Relaxed surfaces of TiMoTa4As6 (P-6m2)

Miller indices refer to the conventional cell with roughly a = 3.4 Å, c = 20.6 Å. A slab's termination, or an adsorbate's site, needn't be the most stable one. Unless it was free, the lattice is the bulk crystal's, which may come from another functional.

A (10-16) slab (48 As, 8 Mo, 32 Ta and 8 Ti atoms, net moment 2.8 μB), relaxed in r2SCAN with the first 48 atoms held:
96
Lattice="3.405 0 0 0 27.0808 0 0 0 30.9721" pbc="T T F"
Mo 0 3.805 11.945
Ta 0 12.833 11.948
Ta 0 21.862 11.947
Ta 1.703 26.406 11.915
Ta 1.703 8.284 11.974
Ti 1.703 17.36 11.962
As 1.703 1.919 12.272
As 1.703 10.868 12.34
As 0 15.412 12.321
As 1.703 19.924 12.305
As 0 24.466 12.288
As 0 6.332 12.358
Ta 0 1.251 14.146
Mo 1.703 5.73 14.175
Ta 0 10.209 14.205
Ta 1.703 14.753 14.174
Ti 0 19.255 14.158
Ta 1.703 23.784 14.171
As 0 3.845 14.505
As 1.703 17.325 14.549
As 1.703 26.391 14.525
As 1.703 8.258 14.592
As 0 12.791 14.574
As 0 21.854 14.552
Ta 1.703 3.18 16.38
Mo 0 7.659 16.41
Ta 1.703 12.138 16.439
Ta 0 16.688 16.413
Ti 1.703 21.214 16.427
Ta 0 25.716 16.412
As 1.703 5.773 16.737
As 0 1.24 16.753
As 0 10.186 16.823
As 1.703 14.723 16.805
As 0 19.266 16.786
As 1.703 23.778 16.77
Ta 1.703 0.557 18.636
Ta 0 5.106 18.611
Mo 1.703 9.585 18.64
Ta 1.703 18.607 18.639
Ti 0 23.11 18.623
Ta 0 14.064 18.67
As 1.703 3.164 18.99
As 0 7.699 18.97
As 0 16.645 19.039
As 1.703 21.179 19.014
As 0 25.709 19.017
As 1.703 12.112 19.057
As 1.703 16.081 7.524
As 1.703 25.167 7.523
As 1.703 7.044 7.596
As 0 11.595 7.628
As 0 20.625 7.564
As 0 2.511 7.698
Ta 1.703 4.473 7.726
Ta 0 9.024 7.705
Ti 1.703 13.543 7.736
Ta 0 18.036 7.722
Ta 1.703 22.605 7.662
Mo 0 27.058 7.687
Ta 1.703 10.965 9.632
Ti 0 15.455 9.565
Ta 1.703 19.975 9.619
Ta 0 24.525 9.626
Mo 1.703 1.935 9.702
Ta 0 6.405 9.651
As 0 0.061 10.097
As 1.703 13.542 10.15
As 1.703 22.572 10.121
As 1.703 4.452 10.184
As 0 8.991 10.164
As 0 18.031 10.174
Ta 0 2.505 20.912
Ta 1.703 7.036 20.883
Mo 0 11.498 20.895
Ta 1.703 15.993 20.933
Ta 0 20.54 20.921
Ti 1.703 25.069 20.943
As 1.703 0.547 21.242
As 0 5.081 21.217
As 1.703 9.621 21.203
As 0 23.116 21.238
As 0 14.01 21.28
As 1.703 18.565 21.261
Ta 0 8.761 22.918
Mo 1.703 13.249 22.929
Ta 1.703 4.257 22.962
Ta 0 17.707 22.99
Ta 1.703 22.281 22.962
Ti 0 26.788 23.006
As 0 11.41 23.503
As 0 2.423 23.606
As 1.703 6.923 23.58
As 1.703 15.85 23.621
As 0 20.428 23.613
As 1.703 24.984 23.583

A (10-16) slab (48 As, 8 Mo, 32 Ta and 8 Ti atoms, net moment 3.5 μB), relaxed in r2SCAN with the first 48 atoms held:
96
Lattice="3.405 0 0 0 27.0808 0 0 0 30.9731" pbc="T T F"
Ta 1.703 7.044 11.944
Ti 0 11.547 11.927
Ta 1.703 16.075 11.94
Ta 0 20.624 11.915
Mo 1.703 25.103 11.945
Ta 0 2.501 11.975
As 0 5.082 12.344
As 1.703 9.616 12.318
As 0 14.146 12.322
As 1.703 18.682 12.295
As 0 23.217 12.275
As 1.703 0.549 12.361
Ta 1.703 22.552 14.15
Ta 1.703 4.43 14.209
Ta 0 8.979 14.183
Ti 1.703 13.506 14.196
Ta 0 18.007 14.181
Mo 0 27.031 14.179
As 1.703 16.07 14.539
As 0 20.612 14.523
As 1.703 25.146 14.506
As 0 2.478 14.593
As 1.703 7.014 14.575
As 0 11.557 14.556
Mo 1.703 1.876 16.41
Ta 0 6.355 16.44
Ta 1.703 10.898 16.409
Ti 0 15.401 16.392
Ta 1.703 19.93 16.405
Ta 0 24.478 16.38
As 0 27.072 16.74
As 1.703 4.404 16.826
As 0 8.936 16.809
As 1.703 13.47 16.783
As 0 18 16.787
As 1.703 22.537 16.76
Mo 0 3.805 18.644
Ta 0 12.833 18.648
Ta 0 21.862 18.646
Ta 1.703 26.406 18.615
Ta 1.703 8.284 18.674
Ti 1.703 17.36 18.662
As 1.703 1.919 18.971
As 1.703 10.868 19.04
As 0 15.412 19.021
As 1.703 19.924 19.004
As 0 24.466 18.988
As 0 6.332 19.058
As 0 10.306 7.541
As 0 19.389 7.519
As 0 1.264 7.6
As 1.703 5.816 7.628
As 1.703 14.851 7.568
Ta 1.703 3.246 7.708
Ti 0 7.77 7.744
Ta 1.703 12.264 7.7
Ta 0 16.829 7.667
Mo 1.703 21.281 7.694
As 1.703 23.813 7.694
Ta 0 25.774 7.727
Ta 0 5.184 9.633
Ti 1.703 9.673 9.577
Ta 0 14.195 9.625
Ta 1.703 18.75 9.623
Ta 1.703 0.626 9.654
Mo 0 23.237 9.708
As 0 16.791 10.122
As 1.703 21.368 10.101
As 1.703 3.209 10.166
As 0 7.759 10.153
As 1.703 12.24 10.152
As 0 25.753 10.184
Ta 0 1.261 20.886
Mo 1.703 5.721 20.897
Ta 0 10.212 20.934
Ta 1.703 14.754 20.917
Ti 0 19.259 20.904
Ta 1.703 23.809 20.919
As 0 3.845 21.205
As 1.703 17.325 21.223
As 1.703 26.387 21.215
As 1.703 8.232 21.282
As 0 12.782 21.267
As 0 21.856 21.257
Ta 1.703 2.99 22.92
Mo 0 7.474 22.932
Ta 1.703 11.926 22.994
Ta 0 16.499 22.961
Ti 1.703 21.074 23.036
Ta 0 25.58 22.965
As 1.703 5.635 23.506
As 0 1.154 23.583
As 0 10.071 23.623
As 1.703 14.65 23.615
As 0 19.179 23.573
As 1.703 23.755 23.62

A (10-12) slab (24 As, 4 Mo, 16 Ta and 4 Ti atoms, net moment 0.6 μB), relaxed in r2SCAN with the first 20 atoms held:
48
Lattice="3.405 0 0 0 21.3315 0 0 0 25.7951" pbc="T T F"
Ti 0 3.255 10.752
Mo 1.703 13.928 10.775
As 0 8.77 11.236
As 1.703 19.362 11.259
Ta 1.703 10.688 11.709
Ta 0 21.311 11.725
As 0 5.45 12.198
As 1.703 16.049 12.211
Ta 1.703 7.362 12.66
Ta 0 17.983 12.677
As 0 2.164 13.144
As 1.703 12.894 13.119
Ti 1.703 4.084 13.633
Mo 0 14.744 13.611
As 1.703 9.582 14.073
As 0 20.172 14.093
Ta 0 11.503 14.541
Ta 1.703 0.79 14.551
As 1.703 6.269 15.018
As 0 16.865 15.045
As 0 0.604 7.437
As 1.703 11.396 7.507
Ti 1.703 2.285 8.148
Mo 0 13.026 8.152
As 1.703 7.948 8.345
As 0 18.542 8.329
Ta 0 9.845 8.904
Ta 1.703 20.505 8.915
As 1.703 4.613 9.167
As 0 15.242 9.266
Ta 0 6.548 9.842
Ta 1.703 17.222 9.848
As 1.703 1.317 10.364
As 0 12.069 10.355
Ta 0 8.166 15.689
Ta 1.703 18.873 15.686
As 0 13.698 16.051
As 1.703 2.762 16.227
Ti 0 4.654 16.183
Mo 1.703 15.517 16.265
Ta 1.703 11.809 16.714
Ta 0 0.311 16.757
As 0 10.262 17.871
As 0 6.506 17.97
Ta 1.703 8.412 18.011
As 1.703 17.277 18.007
Ta 0 19.242 18.014
As 1.703 21.183 18.776

A (10-10) slab (48 As, 8 Mo, 32 Ta and 8 Ti atoms), relaxed in r2SCAN with the first 48 atoms held:
96
Lattice="3.405 0 0 0 40.9995 0 0 0 24.7367" pbc="T T F"
As 1.703 1.717 10.393
As 1.703 5.161 10.401
As 1.703 8.609 10.4
As 1.703 11.891 10.4
As 1.703 15.338 10.401
As 1.703 18.783 10.393
As 1.703 22.217 10.393
As 1.703 25.661 10.401
As 1.703 29.109 10.4
As 1.703 32.391 10.4
As 1.703 35.838 10.401
As 1.703 39.283 10.393
Ti 0 0 11.359
Ta 0 3.418 11.388
Ta 0 6.879 11.382
Mo 0 10.25 11.384
Ta 0 13.621 11.382
Ta 0 17.082 11.388
Ti 0 20.5 11.359
Ta 0 23.917 11.388
Ta 0 27.379 11.382
Mo 0 30.75 11.384
Ta 0 34.121 11.382
Ta 0 37.582 11.388
As 0 5.166 13.348
As 0 8.607 13.349
As 0 11.892 13.349
As 0 15.334 13.348
As 0 25.666 13.348
As 0 29.107 13.349
As 0 32.392 13.349
As 0 35.834 13.348
As 0 1.71 13.356
As 0 18.79 13.356
As 0 22.209 13.356
As 0 39.29 13.356
Ta 1.703 3.419 14.328
Ta 1.703 6.878 14.334
Mo 1.703 10.25 14.332
Ta 1.703 13.621 14.334
Ta 1.703 17.08 14.328
Ta 1.703 23.919 14.328
Ta 1.703 27.378 14.334
Mo 1.703 30.75 14.332
Ta 1.703 34.121 14.334
Ta 1.703 37.58 14.328
Ti 1.703 0 14.357
Ti 1.703 20.5 14.357
As 0 1.744 7.413
As 0 5.193 7.367
As 0 8.658 7.373
As 0 11.841 7.373
As 0 15.307 7.367
As 0 18.756 7.413
As 0 22.244 7.413
As 0 25.692 7.367
As 0 29.158 7.373
As 0 32.341 7.373
As 0 35.807 7.367
As 0 39.255 7.413
Ti 1.703 0 8.343
Ti 1.703 20.5 8.343
Ta 1.703 3.417 8.441
Ta 1.703 17.082 8.441
Ta 1.703 23.917 8.441
Ta 1.703 37.582 8.441
Ta 1.703 6.859 8.451
Mo 1.703 10.25 8.475
Ta 1.703 13.641 8.451
Ta 1.703 27.359 8.451
Mo 1.703 30.75 8.475
Ta 1.703 34.14 8.451
As 1.703 5.171 16.291
As 1.703 8.599 16.335
As 1.703 11.901 16.335
As 1.703 15.329 16.291
As 1.703 25.671 16.291
As 1.703 29.098 16.335
As 1.703 32.401 16.335
As 1.703 35.829 16.291
As 1.703 1.731 16.363
As 1.703 18.769 16.363
As 1.703 22.23 16.363
As 1.703 39.269 16.363
Ti 0 0 17.039
Ta 0 6.874 17.042
Mo 0 10.25 16.969
Ta 0 13.625 17.042
Ti 0 20.5 17.039
Ta 0 27.374 17.042
Mo 0 30.75 16.969
Ta 0 34.125 17.042
Ta 0 3.476 17.077
Ta 0 17.024 17.077
Ta 0 23.975 17.077
Ta 0 37.524 17.077
